Trigonal FrOsF6 from first principles

The starting structure is a guess, made by putting other elements into another crystal's structure, with its cell estimated from like compounds, by learned potentials and a fit to DFT's volumes.

Method
HSE06: hybrid DFT (our DFT code), gave the structure
r2SCAN: meta-GGA DFT (our DFT code), relaxed for itself
r2SCAN+SOC: meta-GGA DFT (VASP), at the HSE06 geometry
r2SCAN+rVV10: meta-GGA DFT (our DFT code), relaxed for itself

Computing times, on virtual CPUs of a shared AMD EPYC server
Method | k-points | One run
HSE06 (our DFT code) | 5×5×5 | 68 s on 6 CPUs
r2SCAN (our DFT code) | 5×5×5 | 67 s on 1 CPU
r2SCAN+SOC (VASP) | 5×5×5 | not given
r2SCAN+rVV10 (our DFT code) | 5×5×5 | 36 s on 1 CPU
SCAN+rVV10 (VASP) | 5×5×5 | not given
HISS (our DFT code) | 3×3×3 | 1.9 min on 1 CPU
One run is the wall time to compute the 8-atom cell from scratch, at fixed geometry with those k-points, plus any analysis of its bands, orbitals and charges, which differs between methods. Semilocal runs correct the energies, forces and stresses of HISS (our DFT code) for a coarse k-mesh, and a single run's time leaves them out.

Bulk FrOsF6 was computed with parallel spins. At its relaxed geometry under PBEsol, the lower of two antiparallel starts ends within 15 meV per magnetic atom, so the true order is left open.

Structure
The crystal is trigonal, R-3 (No. 148, hexagonal axes), with a = 8.247 Å, c = 8.427 Å. Its sites are F 18f (0.2115, 0.1289, 0.369); Os 3b (0, 0, 1/2); Fr 3a (0, 0, 0). Os has 6 F at 1.88 Å.

Properties
Property | HSE06 | r2SCAN | r2SCAN+SOC | r2SCAN+rVV10
Band gap (eV) | 3.73 | 2.15 | 1.78 | 2.11
Formation energy (eV/atom) | −2.305 | −2.413 | n/a | −2.428
Spin moment per atom (μB) | 0.38 | 0.38 | 0.37 | 0.38
Volume per atom (Å³) | 20.68 | 18.72 | n/a | 17.63
Highest TO phonon at Γ (cm⁻¹) | 691 | 673 | n/a | n/a

The hybrid HISS in our DFT code disagrees on the band gap, giving 4.87 eV. LDA in the program VASP has no result, as its relaxation didn't settle in 14 steps.

Stability
At 0 K, HSE06 finds no imaginary vibration at the zone centre.